Relaxed crystal structures

CaThNi8B2 (P6/mmm), relaxed in r2SCAN:
{"group": "P6/mmm", "cell": {"a": 4.976, "c": 6.891}, "sites": [["Ca", "1a", 0, 0, 0], ["Th", "1b", 0, 0, 0.5], ["Ni", "2d", "1/3", "2/3", 0.5], ["Ni", "6i", 0.5, 0, 0.2042], ["B", "2c", "1/3", "2/3", 0]]}

ScBe4B (P6/mmm), relaxed in r2SCAN:
{"group": "P6/mmm", "cell": {"a": 4.502, "c": 6.609}, "sites": [["Sc", "1a", 0, 0, 0], ["Sc", "1b", 0, 0, 0.5], ["Be", "2d", "1/3", "2/3", 0.5], ["Be", "6i", 0.5, 0, 0.2248], ["B", "2c", "1/3", "2/3", 0]]}

YAl4B (P6/mmm), relaxed in r2SCAN:
{"group": "P6/mmm", "cell": {"a": 5.476, "c": 7.548}, "sites": [["Y", "1a", 0, 0, 0], ["Y", "1b", 0, 0, 0.5], ["Al", "2d", "1/3", "2/3", 0.5], ["Al", "6i", 0.5, 0, 0.2082], ["B", "2c", "1/3", "2/3", 0]]}

YAl4B (P6/mmm), relaxed in PBE:
{"group": "P6/mmm", "cell": {"a": 5.512, "c": 7.563}, "sites": [["Y", "1a", 0, 0, 0], ["Y", "1b", 0, 0, 0.5], ["Al", "2d", "1/3", "2/3", 0.5], ["Al", "6i", 0.5, 0, 0.2072], ["B", "2c", "1/3", "2/3", 0]]}

MgAl4B (P6/mmm), relaxed in r2SCAN:
{"group": "P6/mmm", "cell": {"a": 5.567, "c": 7.309}, "sites": [["Mg", "1a", 0, 0, 0], ["Mg", "1b", 0, 0, 0.5], ["Al", "2d", "1/3", "2/3", 0.5], ["Al", "6i", 0.5, 0, 0.1997], ["B", "2c", "1/3", "2/3", 0]]}

ScAl4B (P6/mmm), relaxed in r2SCAN:
{"group": "P6/mmm", "cell": {"a": 5.366, "c": 7.482}, "sites": [["Sc", "1a", 0, 0, 0], ["Sc", "1b", 0, 0, 0.5], ["Al", "2d", "1/3", "2/3", 0.5], ["Al", "6i", 0.5, 0, 0.2072], ["B", "2c", "1/3", "2/3", 0]]}

Mg5B (P6/mmm), relaxed in PBE:
{"group": "P6/mmm", "cell": {"a": 5.939, "c": 8.392}, "sites": [["Mg", "1a", 0, 0, 0], ["Mg", "1b", 0, 0, 0.5], ["Mg", "2d", "1/3", "2/3", 0.5], ["Mg", "6i", 0.5, 0, 0.1913], ["B", "2c", "1/3", "2/3", 0]]}

YRh4B (P6/mmm), relaxed in r2SCAN:
{"group": "P6/mmm", "cell": {"a": 5.312, "c": 7.366}, "sites": [["Y", "1a", 0, 0, 0], ["Y", "1b", 0, 0, 0.5], ["Rh", "2d", "1/3", "2/3", 0.5], ["Rh", "6i", 0.5, 0, 0.2036], ["B", "2c", "1/3", "2/3", 0]]}

Mg4AlB (P6/mmm), relaxed in PBE:
{"group": "P6/mmm", "cell": {"a": 5.824, "c": 8.12}, "sites": [["Mg", "1a", 0, 0, 0], ["Mg", "1b", 0, 0, 0.5], ["Al", "2d", "1/3", "2/3", 0.5], ["Mg", "6i", 0.5, 0, 0.2029], ["B", "2c", "1/3", "2/3", 0]]}
